Relaxed structures from a DFT study of these cases:
- a 2-atom Rh cluster on Ru(0001)
- a single Rh adatom on Ru(0001)
- a 3-atom Rh cluster on Ru(0001)
- a 4-atom Rh cluster on Ru(0001)
- a 5-atom Rh cluster on Ru(0001)
- a 6-atom Rh cluster on Ru(0001)

They can include metastable forms and reference structures, such as a clean host or a free molecule. Learned potentials proposed many of the starting structures, and made any amorphous part.

A slab (Rh4Ru64), relaxed in PBEsol with the first 32 atoms held:
68
Lattice="10.7644 0 0 5.3822 9.3222 0 0 0 24.8492" pbc="T T F"
Ru 0 0 1.996
Ru 2.692 0 1.996
Ru 5.382 0 1.996
Ru 8.073 0 1.996
Ru 1.345 2.33 1.996
Ru 4.037 2.33 1.996
Ru 6.728 2.33 1.996
Ru 9.419 2.33 1.996
Ru 2.692 4.662 1.996
Ru 5.382 4.662 1.996
Ru 8.073 4.662 1.996
Ru 10.764 4.662 1.996
Ru 4.037 6.992 1.996
Ru 6.728 6.992 1.996
Ru 9.419 6.992 1.996
Ru 12.11 6.992 1.996
Ru 2.692 1.554 4.119
Ru 5.382 1.554 4.119
Ru 8.073 1.554 4.119
Ru 10.764 1.554 4.119
Ru 4.037 3.884 4.119
Ru 6.728 3.884 4.119
Ru 9.419 3.884 4.119
Ru 12.11 3.884 4.119
Ru 5.382 6.215 4.119
Ru 8.073 6.215 4.119
Ru 10.764 6.215 4.119
Ru 13.456 6.215 4.119
Ru 6.728 8.546 4.119
Ru 9.419 8.546 4.119
Ru 12.11 8.546 4.119
Ru 14.801 8.546 4.119
Ru 8.072 0.001 6.223
Ru 1.348 2.329 6.246
Ru 4.033 2.329 6.246
Ru 6.727 2.33 6.235
Ru 9.418 2.33 6.235
Ru 2.69 4.644 6.221
Ru 5.382 4.66 6.223
Ru 8.073 4.661 6.235
Ru 10.763 4.66 6.223
Ru 4.051 7 6.221
Ru 6.727 6.995 6.246
Ru 9.418 6.995 6.246
Ru 12.094 7 6.221
Ru 5.384 9.32 6.246
Ru 10.761 9.32 6.246
Ru 2.69 0 6.255
Ru 13.454 6.214 8.249
Ru 8.073 1.535 8.286
Ru 2.69 1.566 8.311
Ru 5.39 1.558 8.291
Ru 10.755 1.558 8.29
Ru 4.084 3.841 8.336
Ru 12.061 3.841 8.336
Ru 6.711 3.893 8.286
Ru 9.434 3.893 8.286
Ru 5.443 6.194 8.336
Ru 8.072 6.205 8.29
Ru 10.702 6.194 8.336
Ru 6.716 8.539 8.311
Ru 9.429 8.539 8.311
Ru 12.096 8.609 8.336
Ru 14.813 8.609 8.336
Rh 13.455 4.665 10.233
Rh 12.113 6.99 10.233
Rh 14.796 6.989 10.233
Rh 13.455 6.215 12.139

A slab (Rh5Ru64, net moment 3.5 μB), relaxed in r2SCAN+rVV10 with the first 32 atoms held:
69
Lattice="10.7864 0 0 5.3932 9.3413 0 0 0 24.9" pbc="T T F"
Ru 0 0 2
Ru 2.697 0 2
Ru 5.393 0 2
Ru 8.09 0 2
Ru 1.348 2.335 2
Ru 4.045 2.335 2
Ru 6.742 2.335 2
Ru 9.438 2.335 2
Ru 2.697 4.671 2
Ru 5.393 4.671 2
Ru 8.09 4.671 2
Ru 10.786 4.671 2
Ru 4.045 7.006 2
Ru 6.742 7.006 2
Ru 9.438 7.006 2
Ru 12.135 7.006 2
Ru 2.697 1.557 4.127
Ru 5.393 1.557 4.127
Ru 8.09 1.557 4.127
Ru 10.786 1.557 4.127
Ru 4.045 3.892 4.127
Ru 6.742 3.892 4.127
Ru 9.438 3.892 4.127
Ru 12.135 3.892 4.127
Ru 5.393 6.228 4.127
Ru 8.09 6.228 4.127
Ru 10.786 6.228 4.127
Ru 13.483 6.228 4.127
Ru 6.742 8.563 4.127
Ru 9.438 8.563 4.127
Ru 12.135 8.563 4.127
Ru 14.831 8.563 4.127
Ru 5.386 0.007 6.241
Ru 8.095 0.006 6.247
Ru 1.355 2.331 6.249
Ru 4.042 2.337 6.249
Ru 6.746 2.333 6.244
Ru 9.44 2.336 6.238
Ru 2.703 4.66 6.237
Ru 5.397 4.671 6.242
Ru 8.095 4.671 6.243
Ru 10.785 4.666 6.247
Ru 4.059 7.008 6.237
Ru 6.741 7.011 6.249
Ru 9.43 7.011 6.241
Ru 12.126 7.013 6.237
Ru 5.403 9.34 6.249
Ru 2.701 0 6.261
Ru 2.692 1.567 8.316
Ru 5.395 1.566 8.304
Ru 8.096 1.607 8.343
Ru 10.78 1.562 8.313
Ru 4.069 3.879 8.334
Ru 6.76 3.884 8.301
Ru 9.398 3.863 8.343
Ru 5.418 6.214 8.335
Ru 8.084 6.222 8.304
Ru 13.494 6.223 8.346
Ru 10.737 6.297 8.349
Ru 6.732 8.565 8.316
Ru 9.456 8.554 8.308
Ru 12.053 8.574 8.349
Ru 12.178 3.82 8.353
Ru 14.916 8.565 8.353
Rh 10.861 4.702 10.283
Rh 13.495 9.261 10.286
Rh 2.717 4.688 10.36
Rh 4.043 6.981 10.36
Rh 12.153 6.997 10.357

A slab (Rh5Ru64), relaxed in r2SCAN+rVV10 with the first 32 atoms held:
69
Lattice="10.7864 0 0 5.3932 9.3413 0 0 0 24.9" pbc="T T F"
Ru 0 0 2
Ru 2.697 0 2
Ru 5.393 0 2
Ru 8.09 0 2
Ru 1.348 2.335 2
Ru 4.045 2.335 2
Ru 6.742 2.335 2
Ru 9.438 2.335 2
Ru 2.697 4.671 2
Ru 5.393 4.671 2
Ru 8.09 4.671 2
Ru 10.786 4.671 2
Ru 4.045 7.006 2
Ru 6.742 7.006 2
Ru 9.438 7.006 2
Ru 12.135 7.006 2
Ru 2.697 1.557 4.127
Ru 5.393 1.557 4.127
Ru 8.09 1.557 4.127
Ru 10.786 1.557 4.127
Ru 4.045 3.892 4.127
Ru 6.742 3.892 4.127
Ru 9.438 3.892 4.127
Ru 12.135 3.892 4.127
Ru 5.393 6.228 4.127
Ru 8.09 6.228 4.127
Ru 10.786 6.228 4.127
Ru 13.483 6.228 4.127
Ru 6.742 8.563 4.127
Ru 9.438 8.563 4.127
Ru 12.135 8.563 4.127
Ru 14.831 8.563 4.127
Ru 0.003 0.002 6.246
Ru 2.694 0.002 6.246
Ru 5.378 -0.001 6.234
Ru 8.106 0 6.234
Ru 6.742 2.343 6.224
Ru 5.399 4.661 6.247
Ru 8.084 4.662 6.247
Ru 4.042 7 6.235
Ru 6.742 7.005 6.247
Ru 9.441 7 6.235
Ru 12.135 6.995 6.249
Ru 1.348 2.333 6.265
Ru 4.033 2.338 6.251
Ru 9.451 2.339 6.252
Ru 10.794 4.673 6.266
Ru 13.476 4.673 6.266
Ru 10.76 1.55 8.316
Ru 2.724 1.551 8.316
Ru 5.325 1.588 8.34
Ru 8.159 1.587 8.34
Ru 4.053 3.909 8.314
Ru 9.429 3.909 8.314
Ru 12.136 3.894 8.329
Ru 5.388 6.221 8.302
Ru 8.096 6.222 8.303
Ru 9.366 8.529 8.335
Ru 12.136 8.55 8.313
Ru 14.903 8.531 8.335
Ru 6.741 8.557 8.298
Ru 6.742 3.859 8.354
Ru 10.745 6.193 8.357
Ru 13.524 6.194 8.357
Rh 6.742 2.148 10.344
Rh 12.134 7.025 10.309
Rh 10.698 9.3 10.27
Rh 13.571 9.301 10.271
Rh 12.134 8.704 12.164

A slab (Rh5Ru64), relaxed in RPBE with the first 32 atoms held:
69
Lattice="10.9376 0 0 5.4688 9.4723 0 0 0 25.2491" pbc="T T F"
Ru 0 0 2.028
Ru 2.735 0 2.028
Ru 5.469 0 2.028
Ru 8.203 0 2.028
Ru 1.367 2.368 2.028
Ru 4.102 2.368 2.028
Ru 6.837 2.368 2.028
Ru 9.57 2.368 2.028
Ru 2.735 4.737 2.028
Ru 5.469 4.737 2.028
Ru 8.203 4.737 2.028
Ru 10.937 4.737 2.028
Ru 4.102 7.104 2.028
Ru 6.836 7.104 2.028
Ru 9.57 7.104 2.028
Ru 12.305 7.104 2.028
Ru 2.735 1.579 4.185
Ru 5.469 1.579 4.185
Ru 8.203 1.579 4.185
Ru 10.937 1.579 4.185
Ru 4.102 3.947 4.185
Ru 6.836 3.947 4.185
Ru 9.57 3.947 4.185
Ru 12.305 3.947 4.185
Ru 5.469 6.315 4.185
Ru 8.203 6.315 4.185
Ru 10.937 6.315 4.185
Ru 13.672 6.315 4.185
Ru 6.837 8.683 4.185
Ru 9.57 8.683 4.185
Ru 12.305 8.683 4.185
Ru 15.039 8.683 4.185
Ru 5.459 0.005 6.326
Ru 8.207 0.005 6.332
Ru 1.371 2.365 6.337
Ru 4.098 2.369 6.335
Ru 6.839 2.365 6.328
Ru 9.572 2.367 6.322
Ru 2.739 4.726 6.324
Ru 5.47 4.735 6.328
Ru 8.207 4.734 6.327
Ru 10.935 4.729 6.332
Ru 4.112 7.105 6.324
Ru 6.833 7.106 6.335
Ru 9.561 7.109 6.326
Ru 12.295 7.11 6.326
Ru 5.473 9.469 6.337
Ru 8.204 9.471 6.348
Ru 2.727 1.589 8.426
Ru 5.472 1.586 8.411
Ru 10.928 1.584 8.422
Ru 4.123 3.933 8.445
Ru 6.857 3.935 8.41
Ru 5.491 6.303 8.445
Ru 8.198 6.308 8.411
Ru 6.823 8.684 8.425
Ru 9.588 8.672 8.416
Ru 8.208 1.626 8.454
Ru 9.531 3.919 8.454
Ru 12.351 3.871 8.476
Ru 13.684 6.307 8.476
Ru 10.883 6.384 8.466
Ru 12.217 8.695 8.467
Ru 15.127 8.68 8.476
Rh 11.009 4.762 10.428
Rh 13.684 9.397 10.428
Rh 2.767 4.738 10.508
Rh 4.116 7.074 10.507
Rh 12.312 7.099 10.496

A slab (Rh5Ru64), relaxed in PBEsol with the first 32 atoms held:
69
Lattice="10.7644 0 0 5.3822 9.3222 0 0 0 24.8492" pbc="T T F"
Ru 0 0 1.996
Ru 2.692 0 1.996
Ru 5.382 0 1.996
Ru 8.073 0 1.996
Ru 1.345 2.33 1.996
Ru 4.037 2.33 1.996
Ru 6.728 2.33 1.996
Ru 9.419 2.33 1.996
Ru 2.692 4.662 1.996
Ru 5.382 4.662 1.996
Ru 8.073 4.662 1.996
Ru 10.764 4.662 1.996
Ru 4.037 6.992 1.996
Ru 6.728 6.992 1.996
Ru 9.419 6.992 1.996
Ru 12.11 6.992 1.996
Ru 2.692 1.554 4.119
Ru 5.382 1.554 4.119
Ru 8.073 1.554 4.119
Ru 10.764 1.554 4.119
Ru 4.037 3.884 4.119
Ru 6.728 3.884 4.119
Ru 9.419 3.884 4.119
Ru 12.11 3.884 4.119
Ru 5.382 6.215 4.119
Ru 8.073 6.215 4.119
Ru 10.764 6.215 4.119
Ru 13.456 6.215 4.119
Ru 6.728 8.546 4.119
Ru 9.419 8.546 4.119
Ru 12.11 8.546 4.119
Ru 14.801 8.546 4.119
Ru 5.372 0.007 6.227
Ru 8.077 0.006 6.234
Ru 1.349 2.325 6.237
Ru 4.034 2.331 6.238
Ru 6.731 2.328 6.231
Ru 9.42 2.329 6.226
Ru 2.696 4.65 6.224
Ru 5.384 4.66 6.231
Ru 8.077 4.659 6.231
Ru 10.761 4.655 6.234
Ru 4.049 6.992 6.225
Ru 6.725 6.993 6.238
Ru 9.408 6.997 6.227
Ru 12.099 6.998 6.223
Ru 5.388 9.321 6.237
Ru 8.074 9.321 6.249
Ru 2.685 1.563 8.3
Ru 5.386 1.561 8.288
Ru 8.078 1.599 8.331
Ru 10.756 1.558 8.3
Ru 12.154 3.81 8.339
Ru 4.061 3.871 8.321
Ru 6.746 3.874 8.286
Ru 9.381 3.857 8.331
Ru 5.406 6.2 8.321
Ru 8.068 6.208 8.288
Ru 13.462 6.21 8.327
Ru 10.711 6.282 8.332
Ru 6.716 8.546 8.3
Ru 9.434 8.537 8.291
Ru 14.886 8.545 8.339
Ru 12.025 8.557 8.332
Rh 2.711 4.683 10.329
Rh 10.845 4.695 10.255
Rh 4.028 6.962 10.328
Rh 12.125 6.982 10.324
Rh 13.466 9.234 10.256

A slab (Rh5Ru64), relaxed in RPBE with the first 32 atoms held:
69
Lattice="10.9376 0 0 5.4688 9.4723 0 0 0 25.2491" pbc="T T F"
Ru 0 0 2.028
Ru 2.735 0 2.028
Ru 5.469 0 2.028
Ru 8.203 0 2.028
Ru 1.367 2.368 2.028
Ru 4.102 2.368 2.028
Ru 6.837 2.368 2.028
Ru 9.57 2.368 2.028
Ru 2.735 4.737 2.028
Ru 5.469 4.737 2.028
Ru 8.203 4.737 2.028
Ru 10.937 4.737 2.028
Ru 4.102 7.104 2.028
Ru 6.836 7.104 2.028
Ru 9.57 7.104 2.028
Ru 12.305 7.104 2.028
Ru 2.735 1.579 4.185
Ru 5.469 1.579 4.185
Ru 8.203 1.579 4.185
Ru 10.937 1.579 4.185
Ru 4.102 3.947 4.185
Ru 6.836 3.947 4.185
Ru 9.57 3.947 4.185
Ru 12.305 3.947 4.185
Ru 5.469 6.315 4.185
Ru 8.203 6.315 4.185
Ru 10.937 6.315 4.185
Ru 13.672 6.315 4.185
Ru 6.837 8.683 4.185
Ru 9.57 8.683 4.185
Ru 12.305 8.683 4.185
Ru 15.039 8.683 4.185
Ru 0.002 0.002 6.333
Ru 2.732 0.002 6.334
Ru 5.454 -0.001 6.322
Ru 8.218 -0.001 6.322
Ru 4.091 2.37 6.34
Ru 6.836 2.376 6.312
Ru 9.581 2.37 6.34
Ru 5.474 4.728 6.332
Ru 8.198 4.728 6.333
Ru 4.099 7.099 6.322
Ru 6.836 7.103 6.332
Ru 9.573 7.099 6.322
Ru 12.305 7.093 6.335
Ru 1.367 2.366 6.351
Ru 10.945 4.739 6.352
Ru 13.665 4.739 6.352
Ru 2.758 1.573 8.428
Ru 10.914 1.573 8.428
Ru 12.305 3.949 8.44
Ru 4.111 3.965 8.425
Ru 9.561 3.965 8.425
Ru 5.463 6.311 8.412
Ru 8.21 6.311 8.412
Ru 6.836 8.675 8.408
Ru 12.305 8.663 8.432
Ru 5.404 1.61 8.459
Ru 8.268 1.609 8.46
Ru 6.836 3.913 8.463
Ru 10.901 6.282 8.468
Ru 13.708 6.282 8.468
Ru 9.504 8.656 8.451
Ru 15.105 8.656 8.45
Rh 10.857 9.434 10.429
Rh 13.752 9.433 10.43
Rh 6.835 2.198 10.501
Rh 12.304 7.124 10.471
Rh 12.304 8.822 12.372

A slab (Rh5Ru64), relaxed in PBEsol with the first 32 atoms held:
69
Lattice="10.7644 0 0 5.3822 9.3222 0 0 0 24.8492" pbc="T T F"
Ru 0 0 1.996
Ru 2.692 0 1.996
Ru 5.382 0 1.996
Ru 8.073 0 1.996
Ru 1.345 2.33 1.996
Ru 4.037 2.33 1.996
Ru 6.728 2.33 1.996
Ru 9.419 2.33 1.996
Ru 2.692 4.662 1.996
Ru 5.382 4.662 1.996
Ru 8.073 4.662 1.996
Ru 10.764 4.662 1.996
Ru 4.037 6.992 1.996
Ru 6.728 6.992 1.996
Ru 9.419 6.992 1.996
Ru 12.11 6.992 1.996
Ru 2.692 1.554 4.119
Ru 5.382 1.554 4.119
Ru 8.073 1.554 4.119
Ru 10.764 1.554 4.119
Ru 4.037 3.884 4.119
Ru 6.728 3.884 4.119
Ru 9.419 3.884 4.119
Ru 12.11 3.884 4.119
Ru 5.382 6.215 4.119
Ru 8.073 6.215 4.119
Ru 10.764 6.215 4.119
Ru 13.456 6.215 4.119
Ru 6.728 8.546 4.119
Ru 9.419 8.546 4.119
Ru 12.11 8.546 4.119
Ru 14.801 8.546 4.119
Ru 0.003 0.001 6.234
Ru 2.688 0.001 6.235
Ru 5.367 0 6.221
Ru 8.089 0 6.221
Ru 4.025 2.333 6.24
Ru 6.728 2.338 6.214
Ru 9.431 2.333 6.24
Ru 5.387 4.652 6.235
Ru 8.069 4.652 6.235
Ru 4.035 6.986 6.224
Ru 6.728 6.99 6.234
Ru 9.421 6.986 6.225
Ru 12.11 6.98 6.235
Ru 1.346 2.329 6.253
Ru 10.771 4.664 6.253
Ru 13.449 4.664 6.253
Ru 2.712 1.548 8.302
Ru 10.743 1.547 8.302
Ru 5.318 1.585 8.323
Ru 8.137 1.584 8.323
Ru 4.044 3.9 8.301
Ru 6.728 3.854 8.341
Ru 9.411 3.9 8.301
Ru 12.11 3.887 8.314
Ru 5.378 6.209 8.288
Ru 8.077 6.209 8.288
Ru 10.728 6.185 8.343
Ru 13.492 6.185 8.343
Ru 6.728 8.537 8.284
Ru 9.352 8.516 8.321
Ru 12.11 8.531 8.288
Ru 14.867 8.516 8.32
Rh 6.727 2.147 10.327
Rh 12.11 7.034 10.299
Rh 10.687 9.289 10.253
Rh 13.532 9.288 10.253
Rh 12.11 8.71 12.153

A slab (Rh6Ru64, net moment 3.7 μB), relaxed in r2SCAN+rVV10 with the first 32 atoms held:
70
Lattice="10.7864 0 0 5.3932 9.3413 0 0 0 24.9" pbc="T T F"
Ru 0 0 2
Ru 2.697 0 2
Ru 5.393 0 2
Ru 8.09 0 2
Ru 1.348 2.335 2
Ru 4.045 2.335 2
Ru 6.742 2.335 2
Ru 9.438 2.335 2
Ru 2.697 4.671 2
Ru 5.393 4.671 2
Ru 8.09 4.671 2
Ru 10.786 4.671 2
Ru 4.045 7.006 2
Ru 6.742 7.006 2
Ru 9.438 7.006 2
Ru 12.135 7.006 2
Ru 2.697 1.557 4.127
Ru 5.393 1.557 4.127
Ru 8.09 1.557 4.127
Ru 10.786 1.557 4.127
Ru 4.045 3.892 4.127
Ru 6.742 3.892 4.127
Ru 9.438 3.892 4.127
Ru 12.135 3.892 4.127
Ru 5.393 6.228 4.127
Ru 8.09 6.228 4.127
Ru 10.786 6.228 4.127
Ru 13.483 6.228 4.127
Ru 6.742 8.563 4.127
Ru 9.438 8.563 4.127
Ru 12.135 8.563 4.127
Ru 14.831 8.563 4.127
Ru 0.003 0.002 6.238
Ru 2.696 0.002 6.239
Ru 1.349 2.334 6.239
Ru 4.045 2.336 6.25
Ru 6.743 2.322 6.241
Ru 9.442 2.335 6.25
Ru 5.382 4.679 6.241
Ru 8.102 4.678 6.24
Ru 10.79 4.679 6.242
Ru 13.481 4.678 6.242
Ru 6.743 7.01 6.25
Ru 9.447 7.006 6.243
Ru 14.825 7.005 6.242
Ru 10.792 9.337 6.242
Ru 13.479 9.337 6.242
Ru 12.137 7.007 6.258
Ru 2.639 1.524 8.347
Ru 10.847 1.522 8.347
Ru 12.135 3.886 8.305
Ru 10.776 6.222 8.308
Ru 13.497 6.221 8.307
Ru 6.742 8.633 8.347
Ru 9.432 8.566 8.305
Ru 12.136 8.579 8.307
Ru 14.836 8.566 8.303
Ru 5.431 1.484 8.354
Ru 8.055 1.486 8.354
Ru 6.742 3.893 8.363
Ru 4.001 3.962 8.354
Ru 9.482 3.962 8.351
Ru 5.314 6.233 8.354
Ru 8.172 6.231 8.351
Rh 4.113 2.375 10.29
Rh 9.38 2.377 10.289
Rh 6.749 6.935 10.289
Rh 6.746 2.345 10.374
Rh 5.404 4.67 10.374
Rh 8.088 4.67 10.373

A slab (Rh6Ru64, net moment 0.9 μB), relaxed in r2SCAN+rVV10 with the first 32 atoms held:
70
Lattice="10.7864 0 0 5.3932 9.3413 0 0 0 24.9" pbc="T T F"
Ru 0 0 2
Ru 2.697 0 2
Ru 5.393 0 2
Ru 8.09 0 2
Ru 1.348 2.335 2
Ru 4.045 2.335 2
Ru 6.742 2.335 2
Ru 9.438 2.335 2
Ru 2.697 4.671 2
Ru 5.393 4.671 2
Ru 8.09 4.671 2
Ru 10.786 4.671 2
Ru 4.045 7.006 2
Ru 6.742 7.006 2
Ru 9.438 7.006 2
Ru 12.135 7.006 2
Ru 2.697 1.557 4.127
Ru 5.393 1.557 4.127
Ru 8.09 1.557 4.127
Ru 10.786 1.557 4.127
Ru 4.045 3.892 4.127
Ru 6.742 3.892 4.127
Ru 9.438 3.892 4.127
Ru 12.135 3.892 4.127
Ru 5.393 6.228 4.127
Ru 8.09 6.228 4.127
Ru 10.786 6.228 4.127
Ru 13.483 6.228 4.127
Ru 6.742 8.563 4.127
Ru 9.438 8.563 4.127
Ru 12.135 8.563 4.127
Ru 14.831 8.563 4.127
Ru 8.089 0.002 6.234
Ru 1.349 2.321 6.24
Ru 4.044 2.321 6.241
Ru 6.742 2.345 6.247
Ru 9.438 2.345 6.246
Ru 2.697 4.664 6.233
Ru 5.407 4.674 6.227
Ru 8.089 4.672 6.246
Ru 10.772 4.675 6.226
Ru 2.697 0.003 6.263
Ru 6.742 7.016 6.256
Ru 9.438 7.016 6.257
Ru 12.136 7.013 6.256
Ru 14.83 7.014 6.255
Ru 5.395 9.337 6.25
Ru 10.785 9.337 6.252
Ru 2.696 1.596 8.311
Ru 5.409 1.554 8.302
Ru 8.09 1.579 8.306
Ru 10.771 1.552 8.301
Ru 4.05 3.817 8.316
Ru 12.128 3.819 8.313
Ru 8.09 6.214 8.317
Ru 5.44 6.276 8.345
Ru 10.743 6.279 8.349
Ru 6.729 8.55 8.32
Ru 9.449 8.55 8.32
Ru 12.13 8.62 8.341
Ru 14.835 8.63 8.34
Ru 6.742 3.897 8.356
Ru 9.435 3.895 8.354
Ru 13.483 6.21 8.399
Rh 2.692 4.401 10.309
Rh 10.928 4.769 10.343
Rh 12.119 7.099 10.335
Rh 14.866 7.12 10.321
Rh 5.237 4.78 10.35
Rh 13.521 6.042 12.08

A slab (Rh6Ru64), relaxed in RPBE with the first 32 atoms held:
70
Lattice="10.9376 0 0 5.4688 9.4723 0 0 0 25.2491" pbc="T T F"
Ru 0 0 2.028
Ru 2.735 0 2.028
Ru 5.469 0 2.028
Ru 8.203 0 2.028
Ru 1.367 2.368 2.028
Ru 4.102 2.368 2.028
Ru 6.837 2.368 2.028
Ru 9.57 2.368 2.028
Ru 2.735 4.737 2.028
Ru 5.469 4.737 2.028
Ru 8.203 4.737 2.028
Ru 10.937 4.737 2.028
Ru 4.102 7.104 2.028
Ru 6.836 7.104 2.028
Ru 9.57 7.104 2.028
Ru 12.305 7.104 2.028
Ru 2.735 1.579 4.185
Ru 5.469 1.579 4.185
Ru 8.203 1.579 4.185
Ru 10.937 1.579 4.185
Ru 4.102 3.947 4.185
Ru 6.836 3.947 4.185
Ru 9.57 3.947 4.185
Ru 12.305 3.947 4.185
Ru 5.469 6.315 4.185
Ru 8.203 6.315 4.185
Ru 10.937 6.315 4.185
Ru 13.672 6.315 4.185
Ru 6.837 8.683 4.185
Ru 9.57 8.683 4.185
Ru 12.305 8.683 4.185
Ru 15.039 8.683 4.185
Ru 0.002 0.001 6.326
Ru 2.733 0.001 6.325
Ru 1.367 2.366 6.325
Ru 4.099 2.367 6.332
Ru 6.835 2.356 6.331
Ru 9.571 2.367 6.332
Ru 5.458 4.742 6.331
Ru 8.214 4.743 6.332
Ru 10.939 4.742 6.33
Ru 13.671 4.743 6.33
Ru 6.835 7.106 6.332
Ru 9.576 7.103 6.33
Ru 12.304 7.104 6.348
Ru 15.033 7.103 6.331
Ru 10.942 9.468 6.33
Ru 13.668 9.468 6.331
Ru 12.306 3.94 8.413
Ru 10.921 6.305 8.419
Ru 13.687 6.306 8.419
Ru 9.565 8.687 8.413
Ru 12.305 8.7 8.419
Ru 15.047 8.687 8.414
Ru 5.494 1.509 8.471
Ru 8.176 1.508 8.471
Ru 2.687 1.552 8.453
Ru 10.98 1.555 8.452
Ru 6.836 3.947 8.494
Ru 4.054 4.004 8.471
Ru 9.62 4.003 8.472
Ru 5.394 6.326 8.471
Ru 8.276 6.33 8.472
Ru 6.837 8.733 8.452
Rh 4.179 2.414 10.463
Rh 6.832 2.354 10.517
Rh 9.483 2.414 10.466
Rh 5.455 4.74 10.517
Rh 8.214 4.743 10.515
Rh 6.831 7.007 10.465

A slab (Rh6Ru64), relaxed in PBEsol with the first 32 atoms held:
70
Lattice="10.7644 0 0 5.3822 9.3222 0 0 0 24.8492" pbc="T T F"
Ru 0 0 1.996
Ru 2.692 0 1.996
Ru 5.382 0 1.996
Ru 8.073 0 1.996
Ru 1.345 2.33 1.996
Ru 4.037 2.33 1.996
Ru 6.728 2.33 1.996
Ru 9.419 2.33 1.996
Ru 2.692 4.662 1.996
Ru 5.382 4.662 1.996
Ru 8.073 4.662 1.996
Ru 10.764 4.662 1.996
Ru 4.037 6.992 1.996
Ru 6.728 6.992 1.996
Ru 9.419 6.992 1.996
Ru 12.11 6.992 1.996
Ru 2.692 1.554 4.119
Ru 5.382 1.554 4.119
Ru 8.073 1.554 4.119
Ru 10.764 1.554 4.119
Ru 4.037 3.884 4.119
Ru 6.728 3.884 4.119
Ru 9.419 3.884 4.119
Ru 12.11 3.884 4.119
Ru 5.382 6.215 4.119
Ru 8.073 6.215 4.119
Ru 10.764 6.215 4.119
Ru 13.456 6.215 4.119
Ru 6.728 8.546 4.119
Ru 9.419 8.546 4.119
Ru 12.11 8.546 4.119
Ru 14.801 8.546 4.119
Ru 0.001 0.001 6.23
Ru 2.69 0 6.229
Ru 1.345 2.329 6.229
Ru 4.032 2.328 6.236
Ru 6.727 2.319 6.229
Ru 9.421 2.329 6.236
Ru 5.372 4.666 6.229
Ru 8.084 4.667 6.23
Ru 10.768 4.666 6.231
Ru 13.451 4.667 6.231
Ru 6.727 6.995 6.236
Ru 9.425 6.993 6.232
Ru 12.109 6.991 6.248
Ru 14.794 6.993 6.232
Ru 10.767 9.316 6.232
Ru 13.453 9.315 6.232
Ru 2.642 1.526 8.333
Ru 5.411 1.484 8.336
Ru 8.041 1.483 8.336
Ru 10.811 1.527 8.333
Ru 3.991 3.944 8.335
Ru 6.728 3.884 8.348
Ru 9.465 3.945 8.338
Ru 12.11 3.878 8.292
Ru 5.305 6.222 8.335
Ru 8.149 6.225 8.338
Ru 10.751 6.207 8.292
Ru 13.467 6.208 8.293
Ru 9.413 8.549 8.292
Ru 14.808 8.549 8.294
Ru 6.728 8.599 8.334
Ru 12.11 8.559 8.293
Rh 6.725 2.333 10.343
Rh 4.118 2.378 10.28
Rh 9.33 2.377 10.28
Rh 5.383 4.657 10.343
Rh 8.067 4.658 10.344
Rh 6.722 6.892 10.28

A slab (Rh6Ru64), relaxed in RPBE with the first 32 atoms held:
70
Lattice="10.9376 0 0 5.4688 9.4723 0 0 0 25.2491" pbc="T T F"
Ru 0 0 2.028
Ru 2.735 0 2.028
Ru 5.469 0 2.028
Ru 8.203 0 2.028
Ru 1.367 2.368 2.028
Ru 4.102 2.368 2.028
Ru 6.837 2.368 2.028
Ru 9.57 2.368 2.028
Ru 2.735 4.737 2.028
Ru 5.469 4.737 2.028
Ru 8.203 4.737 2.028
Ru 10.937 4.737 2.028
Ru 4.102 7.104 2.028
Ru 6.836 7.104 2.028
Ru 9.57 7.104 2.028
Ru 12.305 7.104 2.028
Ru 2.735 1.579 4.185
Ru 5.469 1.579 4.185
Ru 8.203 1.579 4.185
Ru 10.937 1.579 4.185
Ru 4.102 3.947 4.185
Ru 6.836 3.947 4.185
Ru 9.57 3.947 4.185
Ru 12.305 3.947 4.185
Ru 5.469 6.315 4.185
Ru 8.203 6.315 4.185
Ru 10.937 6.315 4.185
Ru 13.672 6.315 4.185
Ru 6.837 8.683 4.185
Ru 9.57 8.683 4.185
Ru 12.305 8.683 4.185
Ru 15.039 8.683 4.185
Ru 8.203 0.001 6.321
Ru 1.369 2.357 6.33
Ru 4.1 2.357 6.331
Ru 6.835 2.375 6.332
Ru 9.572 2.375 6.332
Ru 2.735 4.726 6.322
Ru 5.479 4.739 6.315
Ru 8.203 4.737 6.332
Ru 10.927 4.739 6.315
Ru 6.835 7.114 6.346
Ru 9.571 7.113 6.346
Ru 12.301 7.115 6.336
Ru 15.043 7.115 6.336
Ru 5.47 9.467 6.338
Ru 10.936 9.467 6.339
Ru 2.735 0.003 6.352
Ru 2.735 1.611 8.421
Ru 5.485 1.574 8.415
Ru 8.204 1.597 8.414
Ru 10.922 1.575 8.414
Ru 4.112 3.874 8.448
Ru 12.294 3.874 8.447
Ru 8.203 6.296 8.43
Ru 6.826 8.672 8.431
Ru 9.58 8.672 8.431
Ru 6.833 3.951 8.458
Ru 9.572 3.95 8.458
Ru 13.672 6.316 8.478
Ru 5.516 6.362 8.471
Ru 10.891 6.363 8.472
Ru 12.302 8.738 8.457
Ru 15.042 8.74 8.457
Rh 2.733 4.58 10.451
Rh 5.345 4.829 10.502
Rh 11.058 4.827 10.5
Rh 12.305 7.186 10.481
Rh 15.041 7.19 10.478
Rh 13.678 6.185 12.35
